Relaxed crystal structures

BaLaFe2O6 (R-3), relaxed in r2SCAN:
{"group": "R-3", "cell": {"a": 5.557, "c": 27.163}, "sites": [["Ba", "6c", 0, 0, 0.3743], ["La", "6c", 0, 0, 0.1238], ["Fe", "3a", 0, 0, 0], ["Fe", "3b", 0, 0, 0.5], ["Fe", "6c", 0, 0, 0.2513], ["O", "18f", 0.3272, 0.174, 0.0459], ["O", "18f", 0.3336, 0.2003, 0.5378]]}

Ba2MnFeO6 (R-3m), relaxed in r2SCAN:
{"group": "R-3m", "cell": {"a": 5.666, "c": 27.75}, "sites": [["Ba", "6c", 0, 0, 0.126], ["Ba", "6c", 0, 0, 0.2891], ["Fe", "3a", 0, 0, 0], ["Fe", "3b", 0, 0, 0.5], ["Mn", "6c", 0, 0, 0.4092], ["O", "18h", 0.1461, 0.8539, 0.4582], ["O", "18h", 0.8296, 0.1704, 0.9583]]}

Ba2FeIrO6 (R-3m), relaxed in r2SCAN:
{"group": "R-3m", "cell": {"a": 5.724, "c": 28.526}, "sites": [["Ba", "6c", 0, 0, 0.1268], ["Ba", "6c", 0, 0, 0.2898], ["Fe", "3a", 0, 0, 0], ["Fe", "3b", 0, 0, 0.5], ["Ir", "6c", 0, 0, 0.4113], ["O", "18h", 0.1495, 0.8505, 0.4586], ["O", "18h", 0.8323, 0.1677, 0.96]]}

Ba2FeRuO6 (R-3m), relaxed in r2SCAN+U:
{"group": "R-3m", "cell": {"a": 5.747, "c": 28.595}, "sites": [["Ba", "6c", 0, 0, 0.127], ["Ba", "6c", 0, 0, 0.2872], ["Fe", "3a", 0, 0, 0], ["Fe", "3b", 0, 0, 0.5], ["Ru", "6c", 0, 0, 0.4094], ["O", "18h", 0.1528, 0.8472, 0.4542], ["O", "18h", 0.8321, 0.1679, 0.9598]]}

Ba2FeOsO6 (R-3m), relaxed in r2SCAN:
{"group": "R-3m", "cell": {"a": 5.755, "c": 28.599}, "sites": [["Ba", "6c", 0, 0, 0.1278], ["Ba", "6c", 0, 0, 0.2877], ["Fe", "3a", 0, 0, 0], ["Fe", "3b", 0, 0, 0.5], ["Os", "6c", 0, 0, 0.4102], ["O", "18h", 0.1538, 0.8462, 0.4544], ["O", "18h", 0.8314, 0.1686, 0.9596]]}

Ba3Fe2IrO9 (R3m), relaxed in r2SCAN:
{"group": "R3m", "cell": {"a": 5.737, "c": 21.49}, "sites": [["Ba", "3a", 0, 0, 0], ["Ba", "3a", 0, 0, 0.2167], ["Ba", "3a", 0, 0, 0.7852], ["Ir", "3a", 0, 0, 0.3825], ["Fe", "3a", 0, 0, 0.5015], ["Fe", "3a", 0, 0, 0.6209], ["O", "9b", 0.1643, 0.8357, 0.3304], ["O", "9b", 0.8495, 0.1505, 0.4434], ["O", "9b", 0.1485, 0.8515, 0.5505]]}

Ba2FeRhO6 (R-3m), relaxed in r2SCAN:
{"group": "R-3m", "cell": {"a": 5.718, "c": 28.318}, "sites": [["Ba", "6c", 0, 0, 0.1259], ["Ba", "6c", 0, 0, 0.2898], ["Fe", "3a", 0, 0, 0], ["Fe", "3b", 0, 0, 0.5], ["Rh", "6c", 0, 0, 0.4108], ["O", "18h", 0.149, 0.851, 0.4594], ["O", "18h", 0.8334, 0.1666, 0.9601]]}

Ba2MnFeO6 (R-3m), relaxed in PBE+U:
{"group": "R-3m", "cell": {"a": 5.726, "c": 28.264}, "sites": [["Ba", "6c", 0, 0, 0.1246], ["Ba", "6c", 0, 0, 0.2906], ["Fe", "3a", 0, 0, 0], ["Fe", "3b", 0, 0, 0.5], ["Mn", "6c", 0, 0, 0.4097], ["O", "18h", 0.1466, 0.8534, 0.4583], ["O", "18h", 0.831, 0.169, 0.9586]]}

Ba2FePtO6 (R-3m), relaxed in r2SCAN:
{"group": "R-3m", "cell": {"a": 5.723, "c": 28.825}, "sites": [["Ba", "6c", 0, 0, 0.1229], ["Ba", "6c", 0, 0, 0.2928], ["Fe", "3a", 0, 0, 0], ["Fe", "3b", 0, 0, 0.5], ["Pt", "6c", 0, 0, 0.4122], ["O", "18h", 0.1494, 0.8506, 0.46], ["O", "18h", 0.8344, 0.1656, 0.9599]]}
